Relaxed structures from a DFT study of an adlayer of SiH3 on Si-terminated NiSi2(111)

They can include metastable forms and reference structures, such as a clean host or a free molecule. Learned potentials proposed many of the starting structures, and made any amorphous part.

A slab (H15Ni36Si77), relaxed in rev-vdW-DF2 with the first 54 atoms held:
128
Lattice="11.5344 0 0 -5.7672 9.9891 0 0 0 27.5" pbc="T T F"
Si 0 2.22 6
Si 3.845 2.22 6
Si 7.69 2.22 6
Si -1.922 5.55 6
Si 1.922 5.55 6
Si 5.767 5.55 6
Si -3.845 8.879 6
Si 0 8.879 6
Si 3.845 8.879 6
Ni 1.922 1.11 6.785
Ni 5.767 1.11 6.785
Ni 9.612 1.11 6.785
Ni 0 4.44 6.785
Ni 3.845 4.44 6.785
Ni 7.69 4.44 6.785
Ni -1.922 7.769 6.785
Ni 1.922 7.769 6.785
Ni 5.767 7.769 6.785
Si 0 0 7.57
Si 3.845 0 7.57
Si 7.69 0 7.57
Si -1.922 3.33 7.57
Si 1.922 3.33 7.57
Si 5.767 3.33 7.57
Si -3.845 6.659 7.57
Si 0 6.659 7.57
Si 3.845 6.659 7.57
Si 1.922 1.11 9.139
Si 5.767 1.11 9.139
Si 9.612 1.11 9.139
Si 0 4.44 9.139
Si 3.845 4.44 9.139
Si 7.69 4.44 9.139
Si -1.922 7.769 9.139
Si 1.922 7.769 9.139
Si 5.767 7.769 9.139
Ni 0 0 9.924
Ni 3.845 0 9.924
Ni 7.69 0 9.924
Ni -1.922 3.33 9.924
Ni 1.922 3.33 9.924
Ni 5.767 3.33 9.924
Ni -3.845 6.659 9.924
Ni 0 6.659 9.924
Ni 3.845 6.659 9.924
Si 0 2.22 10.709
Si 3.845 2.22 10.709
Si 7.69 2.22 10.709
Si -1.922 5.55 10.709
Si 1.922 5.55 10.709
Si 5.767 5.55 10.709
Si -3.845 8.879 10.709
Si 0 8.879 10.709
Si 3.845 8.879 10.709
Si -1.883 3.312 12.281
Si 1.954 3.311 12.294
Si 5.802 3.311 12.285
Si -3.812 6.64 12.282
Si 0.031 6.643 12.285
Si 3.873 6.634 12.281
Si -5.735 9.966 12.285
Si -1.895 9.978 12.281
Si 1.954 9.971 12.273
Ni 7.733 2.199 13.039
Ni 5.805 5.531 13.049
Ni -3.809 8.856 13.048
Ni 0.03 8.869 13.037
Ni 3.874 8.851 13.036
Ni 0.033 2.191 13.061
Ni 3.885 2.204 13.06
Ni -1.89 5.531 13.05
Ni 1.951 5.533 13.06
Si 1.967 1.089 13.838
Si 5.812 1.092 13.836
Si 9.645 1.079 13.836
Si 0.034 4.41 13.838
Si 3.877 4.426 13.839
Si 7.729 4.416 13.824
Si 5.799 7.747 13.822
Si -1.885 7.753 13.823
Si 1.953 7.754 13.834
Si 7.772 2.19 15.44
Si 3.895 8.821 15.44
Si 0.04 8.866 15.442
Si 0.059 2.18 15.494
Si 3.907 2.19 15.492
Si -1.861 5.53 15.475
Si 1.975 5.519 15.494
Si 5.834 5.505 15.472
Si -3.799 8.843 15.474
Ni 9.674 1.038 16.109
Ni 1.98 1.069 16.108
Ni 5.854 1.1 16.11
Ni 0.052 4.41 16.107
Ni 3.908 4.409 16.108
Ni 7.757 4.399 16.092
Ni -1.865 7.749 16.091
Ni 5.815 7.728 16.089
Ni 1.946 7.752 16.108
Si -1.86 3.284 16.91
Si 1.979 3.296 16.945
Si 5.835 3.316 16.922
Si -3.788 6.626 16.895
Si 0.034 6.63 16.928
Si 3.889 6.63 16.912
Si -5.704 9.935 16.924
Si -1.857 9.967 16.912
Si 1.978 9.958 16.885
Si 4.435 0.056 19.205
Si 9.474 2.79 19.202
Si 3.543 7.05 19.202
Si 1.973 3.3 19.313
Si -3.796 6.633 19.251
H 8.15 2.111 19.374
H 3.612 8.536 19.378
H -0.082 9.24 19.382
H 4.704 1.476 19.592
H -0.968 1.846 19.593
H 2.176 6.573 19.58
H 6.925 5.481 19.747
H -4.392 7.913 19.742
H 1.736 1.914 19.823
H 3.29 3.788 19.825
H 0.89 4.197 19.82
H -2.395 6.508 19.755
H -2.003 4.001 20.076
H 4.555 6.397 20.086
H -2.41 9.492 20.081

A slab (H15Ni36Si77), relaxed in rev-vdW-DF2 with the first 54 atoms held:
128
Lattice="11.5344 0 0 -5.7672 9.9891 0 0 0 27.5" pbc="T T F"
Si 0 2.22 6
Si 3.845 2.22 6
Si 7.69 2.22 6
Si -1.922 5.55 6
Si 1.922 5.55 6
Si 5.767 5.55 6
Si -3.845 8.879 6
Si 0 8.879 6
Si 3.845 8.879 6
Ni 1.922 1.11 6.785
Ni 5.767 1.11 6.785
Ni 9.612 1.11 6.785
Ni 0 4.44 6.785
Ni 3.845 4.44 6.785
Ni 7.69 4.44 6.785
Ni -1.922 7.769 6.785
Ni 1.922 7.769 6.785
Ni 5.767 7.769 6.785
Si 0 0 7.57
Si 3.845 0 7.57
Si 7.69 0 7.57
Si -1.922 3.33 7.57
Si 1.922 3.33 7.57
Si 5.767 3.33 7.57
Si -3.845 6.659 7.57
Si 0 6.659 7.57
Si 3.845 6.659 7.57
Si 1.922 1.11 9.139
Si 5.767 1.11 9.139
Si 9.612 1.11 9.139
Si 0 4.44 9.139
Si 3.845 4.44 9.139
Si 7.69 4.44 9.139
Si -1.922 7.769 9.139
Si 1.922 7.769 9.139
Si 5.767 7.769 9.139
Ni 0 0 9.924
Ni 3.845 0 9.924
Ni 7.69 0 9.924
Ni -1.922 3.33 9.924
Ni 1.922 3.33 9.924
Ni 5.767 3.33 9.924
Ni -3.845 6.659 9.924
Ni 0 6.659 9.924
Ni 3.845 6.659 9.924
Si 0 2.22 10.709
Si 3.845 2.22 10.709
Si 7.69 2.22 10.709
Si -1.922 5.55 10.709
Si 1.922 5.55 10.709
Si 5.767 5.55 10.709
Si -3.845 8.879 10.709
Si 0 8.879 10.709
Si 3.845 8.879 10.709
Si -1.892 3.309 12.282
Si 1.965 3.315 12.283
Si 5.8 3.311 12.29
Si -3.82 6.638 12.272
Si 0.027 6.635 12.283
Si 3.872 6.643 12.295
Si -5.734 9.975 12.273
Si -1.887 9.969 12.274
Si 1.951 9.97 12.291
Ni 0.05 2.206 13.037
Ni -1.899 5.53 13.044
Ni 0.025 8.847 13.047
Ni -3.808 8.859 13.024
Ni 3.879 2.19 13.054
Ni 7.723 2.202 13.064
Ni 1.949 5.531 13.071
Ni 5.797 5.535 13.058
Ni 3.887 8.867 13.051
Si 1.961 1.081 13.832
Si 5.81 1.083 13.834
Si 9.661 1.101 13.828
Si 0.023 4.419 13.825
Si 3.883 4.411 13.817
Si -1.896 7.745 13.834
Si 1.963 7.761 13.82
Si 5.813 7.754 13.833
Si 7.719 4.418 13.858
Si 0.088 2.205 15.436
Si -1.883 5.514 15.447
Si -3.786 8.845 15.404
Si 3.919 2.177 15.483
Si 7.749 2.175 15.493
Si 1.978 5.527 15.515
Si 5.811 5.515 15.485
Si 0.042 8.828 15.47
Si 3.905 8.863 15.473
Ni 5.83 1.047 16.1
Ni 1.991 1.055 16.108
Ni 9.711 1.106 16.098
Ni 0.042 4.421 16.099
Ni 3.89 4.399 16.074
Ni 7.734 4.402 16.148
Ni -1.896 7.73 16.114
Ni 5.837 7.749 16.108
Ni 1.988 7.753 16.083
Si -1.859 3.314 16.901
Si 1.983 3.295 16.902
Si -3.795 6.633 16.901
Si 0.062 6.643 16.901
Si 3.898 6.627 16.91
Si -1.861 9.947 16.918
Si -5.688 9.96 16.873
Si 2.003 9.958 16.933
Si 5.813 3.278 16.958
Si 8.275 0.503 19.172
H 0.179 2.242 19.188
Si 1.551 2.844 19.175
Si 4.406 6.727 19.202
Si -0.264 6.906 19.212
H 8.131 1.991 19.258
Si 5.566 3.119 19.313
H 5.717 6.027 19.371
H 9.699 0.186 19.478
H -0.528 8.359 19.455
H -1.465 6.108 19.611
H 4.597 8.151 19.596
H 5.456 1.683 19.709
H 2.523 1.845 19.711
H 4.284 3.787 19.689
H 1.557 4.071 20.029
H 0.918 6.477 20.019
H 6.681 3.771 20.063
H 3.374 6.101 20.083
H 1.623 9.835 20.185

A slab (H15Ni36Si77), relaxed in rev-vdW-DF2 with the first 54 atoms held:
128
Lattice="11.5344 0 0 -5.7672 9.9891 0 0 0 27.5" pbc="T T F"
Si 0 2.22 6
Si 3.845 2.22 6
Si 7.69 2.22 6
Si -1.922 5.55 6
Si 1.922 5.55 6
Si 5.767 5.55 6
Si -3.845 8.879 6
Si 0 8.879 6
Si 3.845 8.879 6
Ni 1.922 1.11 6.785
Ni 5.767 1.11 6.785
Ni 9.612 1.11 6.785
Ni 0 4.44 6.785
Ni 3.845 4.44 6.785
Ni 7.69 4.44 6.785
Ni -1.922 7.769 6.785
Ni 1.922 7.769 6.785
Ni 5.767 7.769 6.785
Si 0 0 7.57
Si 3.845 0 7.57
Si 7.69 0 7.57
Si -1.922 3.33 7.57
Si 1.922 3.33 7.57
Si 5.767 3.33 7.57
Si -3.845 6.659 7.57
Si 0 6.659 7.57
Si 3.845 6.659 7.57
Si 1.922 1.11 9.139
Si 5.767 1.11 9.139
Si 9.612 1.11 9.139
Si 0 4.44 9.139
Si 3.845 4.44 9.139
Si 7.69 4.44 9.139
Si -1.922 7.769 9.139
Si 1.922 7.769 9.139
Si 5.767 7.769 9.139
Ni 0 0 9.924
Ni 3.845 0 9.924
Ni 7.69 0 9.924
Ni -1.922 3.33 9.924
Ni 1.922 3.33 9.924
Ni 5.767 3.33 9.924
Ni -3.845 6.659 9.924
Ni 0 6.659 9.924
Ni 3.845 6.659 9.924
Si 0 2.22 10.709
Si 3.845 2.22 10.709
Si 7.69 2.22 10.709
Si -1.922 5.55 10.709
Si 1.922 5.55 10.709
Si 5.767 5.55 10.709
Si -3.845 8.879 10.709
Si 0 8.879 10.709
Si 3.845 8.879 10.709
Si -1.889 3.31 12.272
Si 1.958 3.303 12.28
Si 5.802 3.314 12.292
Si -3.809 6.646 12.271
Si 0.041 6.641 12.281
Si 3.876 6.64 12.282
Si -5.748 9.964 12.273
Si -1.888 9.97 12.293
Si 1.948 9.973 12.294
Ni 0.033 2.196 13.028
Ni -1.876 5.529 13.028
Ni 5.812 5.544 13.043
Ni -3.821 8.865 13.039
Ni 3.879 2.197 13.076
Ni 7.733 2.21 13.061
Ni 1.955 5.515 13.052
Ni 0.031 8.85 13.075
Ni 3.867 8.856 13.059
Si 1.951 1.089 13.826
Si 5.818 1.089 13.821
Si 9.654 1.084 13.838
Si 0.035 4.411 13.814
Si 3.897 4.429 13.818
Si 7.736 4.434 13.827
Si -1.901 7.742 13.806
Si 1.958 7.734 13.847
Si 5.797 7.756 13.859
Si 0.04 2.183 15.421
Si -1.838 5.531 15.428
Si 5.847 5.53 15.444
Si -3.804 8.861 15.439
Si 3.905 2.181 15.513
Si 7.753 2.201 15.485
Si 1.993 5.488 15.473
Si 0.06 8.828 15.521
Si 3.878 8.838 15.468
Ni 1.953 1.087 16.101
Ni 5.838 1.068 16.085
Ni 9.672 1.075 16.12
Ni 0.057 4.388 16.081
Ni 3.947 4.414 16.087
Ni 7.784 4.436 16.098
Ni -1.893 7.745 16.066
Ni 1.97 7.694 16.127
Ni 5.815 7.751 16.16
Si -1.839 3.303 16.889
Si 1.993 3.302 16.89
Si 5.86 3.293 16.912
Si -3.787 6.637 16.876
Si 0.025 6.61 16.946
Si 3.9 6.612 16.917
Si 1.978 9.945 16.926
Si -5.709 9.981 16.901
Si -1.865 9.959 16.889
Si 6.363 3.564 19.203
Si 2.22 3.886 19.154
H 1.992 5.367 19.176
Si 2.508 9.792 19.212
Si -2.213 9.956 19.21
Si -0.557 6.384 19.256
H 3.739 8.942 19.272
H 7.835 3.362 19.36
H -1.92 6.958 19.467
H -3.41 9.105 19.492
H -0.634 4.93 19.584
H 6.027 4.973 19.581
H 3.275 1.36 19.661
H 3.595 3.646 19.671
H 8.586 1.151 19.775
H 1.229 3.201 20.04
H 1.428 9.156 20.025
H -1.03 9.445 19.966
H 5.654 2.606 20.109
H 0.4 7.053 20.185

A slab (H18Ni36Si78), relaxed in rev-vdW-DF2 with the first 54 atoms held:
132
Lattice="11.5344 0 0 -5.7672 9.9891 0 0 0 27.5" pbc="T T F"
Si 0 2.22 6
Si 3.845 2.22 6
Si 7.69 2.22 6
Si -1.922 5.55 6
Si 1.922 5.55 6
Si 5.767 5.55 6
Si -3.845 8.879 6
Si 0 8.879 6
Si 3.845 8.879 6
Ni 1.922 1.11 6.785
Ni 5.767 1.11 6.785
Ni 9.612 1.11 6.785
Ni 0 4.44 6.785
Ni 3.845 4.44 6.785
Ni 7.69 4.44 6.785
Ni -1.922 7.769 6.785
Ni 1.922 7.769 6.785
Ni 5.767 7.769 6.785
Si 0 0 7.57
Si 3.845 0 7.57
Si 7.69 0 7.57
Si -1.922 3.33 7.57
Si 1.922 3.33 7.57
Si 5.767 3.33 7.57
Si -3.845 6.659 7.57
Si 0 6.659 7.57
Si 3.845 6.659 7.57
Si 1.922 1.11 9.139
Si 5.767 1.11 9.139
Si 9.612 1.11 9.139
Si 0 4.44 9.139
Si 3.845 4.44 9.139
Si 7.69 4.44 9.139
Si -1.922 7.769 9.139
Si 1.922 7.769 9.139
Si 5.767 7.769 9.139
Ni 0 0 9.924
Ni 3.845 0 9.924
Ni 7.69 0 9.924
Ni -1.922 3.33 9.924
Ni 1.922 3.33 9.924
Ni 5.767 3.33 9.924
Ni -3.845 6.659 9.924
Ni 0 6.659 9.924
Ni 3.845 6.659 9.924
Si 0 2.22 10.709
Si 3.845 2.22 10.709
Si 7.69 2.22 10.709
Si -1.922 5.55 10.709
Si 1.922 5.55 10.709
Si 5.767 5.55 10.709
Si -3.845 8.879 10.709
Si 0 8.879 10.709
Si 3.845 8.879 10.709
Si -1.892 3.312 12.285
Si 1.953 3.312 12.285
Si 5.799 3.311 12.287
Si -3.814 6.642 12.285
Si 0.032 6.641 12.287
Si 3.876 6.642 12.285
Si -5.735 9.97 12.287
Si -1.892 9.971 12.285
Si 1.953 9.971 12.285
Ni 0.033 2.201 13.046
Ni 3.877 2.201 13.046
Ni 7.724 2.2 13.047
Ni -1.89 5.531 13.046
Ni 1.957 5.529 13.047
Ni 5.8 5.531 13.046
Ni -3.811 8.859 13.047
Ni 0.033 8.86 13.046
Ni 3.877 8.86 13.046
Si 1.962 1.091 13.823
Si 5.802 1.085 13.823
Si 9.644 1.092 13.824
Si 0.035 4.415 13.823
Si 3.877 4.421 13.824
Si 7.729 4.421 13.823
Si 5.803 7.744 13.823
Si -1.89 7.751 13.824
Si 1.962 7.751 13.823
Si 0.056 2.187 15.476
Si 3.902 2.186 15.476
Si 7.748 2.187 15.477
Si -1.865 5.516 15.476
Si 1.981 5.516 15.477
Si 5.823 5.516 15.476
Si -3.786 8.846 15.477
Si 0.056 8.846 15.476
Si 3.903 8.845 15.476
Ni 1.975 1.073 16.087
Ni 5.823 1.083 16.087
Ni 9.676 1.075 16.088
Ni 0.056 4.412 16.087
Ni 3.909 4.405 16.088
Ni 7.742 4.402 16.087
Ni -1.859 7.734 16.088
Ni 1.975 7.732 16.087
Ni 5.824 7.742 16.087
Si -1.865 3.297 16.921
Si 1.979 3.296 16.892
Si 5.823 3.298 16.93
Si -3.788 6.626 16.892
Si 0.055 6.627 16.93
Si 3.902 6.627 16.921
Si -5.712 9.957 16.93
Si -1.865 9.957 16.921
Si 1.979 9.956 16.892
Si 1.966 3.314 19.24
Si -3.798 6.638 19.24
Si 1.962 9.968 19.24
Si -1.879 3.306 19.29
Si 3.891 6.641 19.29
Si -1.882 9.97 19.29
H 7.36 1.34 19.728
H 0.969 2.325 19.743
H 1.598 4.677 19.724
H 6.739 5.648 19.741
H -4.166 7.999 19.73
H 0.963 8.978 19.737
H 2.502 0.249 19.783
H 4.799 1.047 19.796
H 10.113 1.982 19.806
H 3.319 2.956 19.757
H 8.274 3.572 19.786
H -0.965 4.37 19.797
H 4.349 5.319 19.808
H -2.444 6.278 19.754
H 2.51 6.909 19.788
H 4.806 7.707 19.793
H -1.425 8.649 19.81
H 3.314 9.609 19.759

A slab (H18Ni36Si78), relaxed in rev-vdW-DF2 with the first 54 atoms held:
132
Lattice="11.5344 0 0 -5.7672 9.9891 0 0 0 27.5" pbc="T T F"
Si 0 2.22 6
Si 3.845 2.22 6
Si 7.69 2.22 6
Si -1.922 5.55 6
Si 1.922 5.55 6
Si 5.767 5.55 6
Si -3.845 8.879 6
Si 0 8.879 6
Si 3.845 8.879 6
Ni 1.922 1.11 6.785
Ni 5.767 1.11 6.785
Ni 9.612 1.11 6.785
Ni 0 4.44 6.785
Ni 3.845 4.44 6.785
Ni 7.69 4.44 6.785
Ni -1.922 7.769 6.785
Ni 1.922 7.769 6.785
Ni 5.767 7.769 6.785
Si 0 0 7.57
Si 3.845 0 7.57
Si 7.69 0 7.57
Si -1.922 3.33 7.57
Si 1.922 3.33 7.57
Si 5.767 3.33 7.57
Si -3.845 6.659 7.57
Si 0 6.659 7.57
Si 3.845 6.659 7.57
Si 1.922 1.11 9.139
Si 5.767 1.11 9.139
Si 9.612 1.11 9.139
Si 0 4.44 9.139
Si 3.845 4.44 9.139
Si 7.69 4.44 9.139
Si -1.922 7.769 9.139
Si 1.922 7.769 9.139
Si 5.767 7.769 9.139
Ni 0 0 9.924
Ni 3.845 0 9.924
Ni 7.69 0 9.924
Ni -1.922 3.33 9.924
Ni 1.922 3.33 9.924
Ni 5.767 3.33 9.924
Ni -3.845 6.659 9.924
Ni 0 6.659 9.924
Ni 3.845 6.659 9.924
Si 0 2.22 10.709
Si 3.845 2.22 10.709
Si 7.69 2.22 10.709
Si -1.922 5.55 10.709
Si 1.922 5.55 10.709
Si 5.767 5.55 10.709
Si -3.845 8.879 10.709
Si 0 8.879 10.709
Si 3.845 8.879 10.709
Si -1.886 3.318 12.296
Si 1.953 3.304 12.286
Si 5.805 3.303 12.284
Si -3.816 6.648 12.274
Si 3.875 6.632 12.276
Si 0.037 6.654 12.282
Si -5.754 9.972 12.285
Si -1.895 9.973 12.284
Si 1.955 9.975 12.295
Ni 3.883 2.2 13.048
Ni 1.957 5.521 13.031
Ni 5.804 5.523 13.027
Ni -1.885 5.55 13.035
Ni 3.87 8.838 13.05
Ni -3.833 8.867 13.035
Ni 0.031 2.198 13.068
Ni 7.735 2.206 13.076
Ni 0.032 8.872 13.058
Si 1.963 1.089 13.826
Si 9.648 1.064 13.828
Si 0.032 4.427 13.804
Si 3.884 4.419 13.811
Si 7.73 4.431 13.815
Si 1.942 7.739 13.832
Si 5.799 7.737 13.833
Si -1.899 7.769 13.82
Si 5.809 1.097 13.857
Si 1.982 5.492 15.448
Si 5.828 5.493 15.427
Si -1.849 5.571 15.447
Si -3.832 8.873 15.434
Si 0.037 2.191 15.51
Si 3.909 2.185 15.473
Si 7.766 2.193 15.53
Si 3.875 8.812 15.48
Si 0.056 8.86 15.491
Ni 9.669 1.032 16.092
Ni 1.976 1.094 16.098
Ni 5.835 1.095 16.139
Ni 0.042 4.422 16.063
Ni 3.912 4.403 16.072
Ni 7.782 4.435 16.076
Ni 1.955 7.693 16.097
Ni 5.807 7.7 16.106
Ni -1.907 7.796 16.086
Si 3.89 0.002 16.92
Si -1.85 3.308 16.898
Si 1.972 3.314 16.882
Si 5.843 3.329 16.946
Si -3.799 6.633 16.862
Si 0.016 6.629 16.931
Si 3.88 6.606 16.904
Si -5.709 9.933 16.916
Si 1.974 9.924 16.962
H -3.869 8.62 19.012
H -2.139 6.126 19.103
Si -0.801 6.802 19.143
Si -5.135 9.411 19.146
Si 9.488 2.77 19.171
Si 2.029 3.59 19.21
H 8.118 2.185 19.309
Si 5.909 3.915 19.258
Si 1.915 9.472 19.293
H 10.475 1.717 19.53
H 4.841 4.932 19.493
H 2.298 5.034 19.489
H 1.631 8.015 19.469
H -1.028 8.237 19.502
H 7.212 4.562 19.593
H 3.115 2.746 19.795
H 0.733 3.207 19.841
H 5.361 8.548 19.789
H 3.241 9.733 19.923
H 6.625 0.27 19.998
H 0.909 0.608 20.012
H -1.909 3.912 20.122
H 5.688 2.746 20.163
H 0.04 6.145 20.192

A slab (H18Ni36Si78), relaxed in rev-vdW-DF2 with the first 54 atoms held:
132
Lattice="11.5344 0 0 -5.7672 9.9891 0 0 0 27.5" pbc="T T F"
Si 0 2.22 6
Si 3.845 2.22 6
Si 7.69 2.22 6
Si -1.922 5.55 6
Si 1.922 5.55 6
Si 5.767 5.55 6
Si -3.845 8.879 6
Si 0 8.879 6
Si 3.845 8.879 6
Ni 1.922 1.11 6.785
Ni 5.767 1.11 6.785
Ni 9.612 1.11 6.785
Ni 0 4.44 6.785
Ni 3.845 4.44 6.785
Ni 7.69 4.44 6.785
Ni -1.922 7.769 6.785
Ni 1.922 7.769 6.785
Ni 5.767 7.769 6.785
Si 0 0 7.57
Si 3.845 0 7.57
Si 7.69 0 7.57
Si -1.922 3.33 7.57
Si 1.922 3.33 7.57
Si 5.767 3.33 7.57
Si -3.845 6.659 7.57
Si 0 6.659 7.57
Si 3.845 6.659 7.57
Si 1.922 1.11 9.139
Si 5.767 1.11 9.139
Si 9.612 1.11 9.139
Si 0 4.44 9.139
Si 3.845 4.44 9.139
Si 7.69 4.44 9.139
Si -1.922 7.769 9.139
Si 1.922 7.769 9.139
Si 5.767 7.769 9.139
Ni 0 0 9.924
Ni 3.845 0 9.924
Ni 7.69 0 9.924
Ni -1.922 3.33 9.924
Ni 1.922 3.33 9.924
Ni 5.767 3.33 9.924
Ni -3.845 6.659 9.924
Ni 0 6.659 9.924
Ni 3.845 6.659 9.924
Si 0 2.22 10.709
Si 3.845 2.22 10.709
Si 7.69 2.22 10.709
Si -1.922 5.55 10.709
Si 1.922 5.55 10.709
Si 5.767 5.55 10.709
Si -3.845 8.879 10.709
Si 0 8.879 10.709
Si 3.845 8.879 10.709
Si -1.89 3.302 12.285
Si 1.954 3.32 12.285
Si 5.8 3.311 12.286
Si -3.807 6.637 12.285
Si 0.032 6.64 12.286
Si 3.884 6.649 12.284
Si -5.734 9.971 12.288
Si -1.9 9.974 12.285
Si 1.947 9.966 12.284
Ni 0.041 2.201 13.05
Ni 3.873 2.207 13.043
Ni 7.721 2.191 13.044
Ni -1.882 5.516 13.047
Ni 1.965 5.545 13.046
Ni 5.809 5.531 13.044
Ni -3.814 8.853 13.05
Ni 0.018 8.858 13.045
Ni 3.876 8.867 13.049
Si 1.965 1.085 13.83
Si 5.795 1.085 13.82
Si 9.649 1.097 13.831
Si 0.051 4.415 13.826
Si 3.881 4.427 13.821
Si 7.732 4.414 13.821
Si -1.898 7.738 13.827
Si 5.796 7.744 13.83
Si 1.956 7.764 13.825
Si 0.07 2.186 15.483
Si 3.887 2.209 15.471
Si 7.736 2.163 15.47
Si -1.848 5.483 15.473
Si 2.001 5.548 15.473
Si 5.85 5.518 15.47
Si -3.795 8.835 15.483
Si 0.019 8.847 15.472
Si 3.897 8.859 15.482
Ni 1.984 1.06 16.096
Ni 5.795 1.081 16.083
Ni 9.682 1.089 16.097
Ni 0.105 4.411 16.092
Ni 3.921 4.429 16.084
Ni 7.757 4.378 16.084
Ni -1.885 7.693 16.091
Ni 5.808 7.741 16.097
Ni 1.953 7.775 16.09
Si -1.849 3.305 16.913
Si 2.003 3.294 16.922
Si 5.822 3.298 16.91
Si -3.803 6.607 16.923
Si 0.055 6.627 16.908
Si 3.886 6.637 16.913
Si -1.867 9.939 16.912
Si -5.712 9.958 16.937
Si 1.969 9.979 16.921
Si 7.749 0.427 19.245
Si 2.363 3.063 19.249
Si -1.504 3.568 19.231
Si 7.336 6.413 19.248
Si 3.476 6.817 19.229
Si -1.828 9.504 19.23
H 7.037 1.728 19.438
H 3.845 3.031 19.45
H 6.566 5.147 19.446
H -0.946 4.933 19.476
H 2.014 6.621 19.468
H -0.933 8.334 19.48
H 3.864 8.197 19.65
H -3.221 9.157 19.646
H -0.506 2.543 19.66
H 6.525 7.565 19.745
H 9.146 0.553 19.756
H 1.772 1.788 19.753
H 4.412 0.676 20.04
H 8.784 3.397 20.036
H 1.794 4.205 20.023
H 4.242 5.829 20.044
H -2.93 6.335 20.032
H 1.271 9.357 20.021

A slab (H18Ni36Si78), relaxed in rev-vdW-DF2 with the first 54 atoms held:
132
Lattice="11.5344 0 0 -5.7672 9.9891 0 0 0 27.5" pbc="T T F"
Si 0 2.22 6
Si 3.845 2.22 6
Si 7.69 2.22 6
Si -1.922 5.55 6
Si 1.922 5.55 6
Si 5.767 5.55 6
Si -3.845 8.879 6
Si 0 8.879 6
Si 3.845 8.879 6
Ni 1.922 1.11 6.785
Ni 5.767 1.11 6.785
Ni 9.612 1.11 6.785
Ni 0 4.44 6.785
Ni 3.845 4.44 6.785
Ni 7.69 4.44 6.785
Ni -1.922 7.769 6.785
Ni 1.922 7.769 6.785
Ni 5.767 7.769 6.785
Si 0 0 7.57
Si 3.845 0 7.57
Si 7.69 0 7.57
Si -1.922 3.33 7.57
Si 1.922 3.33 7.57
Si 5.767 3.33 7.57
Si -3.845 6.659 7.57
Si 0 6.659 7.57
Si 3.845 6.659 7.57
Si 1.922 1.11 9.139
Si 5.767 1.11 9.139
Si 9.612 1.11 9.139
Si 0 4.44 9.139
Si 3.845 4.44 9.139
Si 7.69 4.44 9.139
Si -1.922 7.769 9.139
Si 1.922 7.769 9.139
Si 5.767 7.769 9.139
Ni 0 0 9.924
Ni 3.845 0 9.924
Ni 7.69 0 9.924
Ni -1.922 3.33 9.924
Ni 1.922 3.33 9.924
Ni 5.767 3.33 9.924
Ni -3.845 6.659 9.924
Ni 0 6.659 9.924
Ni 3.845 6.659 9.924
Si 0 2.22 10.709
Si 3.845 2.22 10.709
Si 7.69 2.22 10.709
Si -1.922 5.55 10.709
Si 1.922 5.55 10.709
Si 5.767 5.55 10.709
Si -3.845 8.879 10.709
Si 0 8.879 10.709
Si 3.845 8.879 10.709
Si -1.878 3.308 12.276
Si 1.956 3.308 12.292
Si 5.795 3.315 12.294
Si -3.81 6.628 12.282
Si 0.039 6.649 12.281
Si 3.874 6.64 12.291
Si -5.744 9.958 12.274
Si -1.9 9.972 12.282
Si 1.948 9.987 12.276
Ni 0.038 2.176 13.04
Ni 7.735 2.219 13.042
Ni -1.871 5.531 13.038
Ni -3.816 8.842 13.034
Ni 0.025 8.873 13.037
Ni 3.858 8.866 13.04
Ni 3.876 2.193 13.069
Ni 1.952 5.531 13.067
Ni 5.804 5.534 13.07
Si 1.959 1.07 13.83
Si 5.82 1.101 13.815
Si 0.038 4.395 13.812
Si 3.881 4.417 13.82
Si 7.738 4.431 13.832
Si -1.885 7.748 13.791
Si 1.944 7.753 13.829
Si 5.784 7.76 13.812
Si 9.645 1.089 13.858
Si 0.075 2.15 15.441
Si 7.765 2.226 15.446
Si -1.814 5.52 15.447
Si -3.816 8.794 15.445
Si 3.853 8.848 15.44
Si 0.019 8.899 15.448
Si 3.888 2.179 15.509
Si 1.973 5.532 15.506
Si 5.834 5.51 15.508
Ni -1.868 7.736 16.049
Ni 1.984 1.009 16.1
Ni 5.854 1.128 16.08
Ni 0.078 4.354 16.078
Ni 3.897 4.407 16.084
Ni 7.797 4.446 16.103
Ni 5.762 7.741 16.077
Ni 1.914 7.766 16.1
Ni 9.667 1.077 16.158
Si -1.853 3.303 16.892
Si 1.995 3.266 16.915
Si 5.837 3.33 16.918
Si 0.03 6.608 16.908
Si 3.863 6.626 16.914
Si -3.795 6.659 16.913
Si -5.718 9.943 16.884
Si -1.839 9.945 16.915
Si 1.965 9.966 16.892
H -1.869 5.286 18.928
H -4.001 8.97 18.928
H 0.262 8.981 18.941
Si -0.505 5.886 19.093
Si -4.163 7.488 19.094
Si -0.945 9.855 19.1
Si 1.956 2.728 19.211
Si 6.319 3.578 19.213
Si 3.406 6.933 19.207
H 2.891 1.581 19.408
H 6.842 4.963 19.407
H 1.945 6.692 19.404
H 3.692 8.361 19.548
H 5.292 1.193 19.575
H 0.575 2.266 19.553
H 7.412 2.616 19.558
H 0.401 4.811 19.573
H 5.987 7.243 19.573
H 5.156 3.4 20.134
H 2.383 3.824 20.131
H 4.143 6.018 20.13
H -3.213 7.003 20.139
H -0.558 6.954 20.135
H -1.84 9.273 20.145
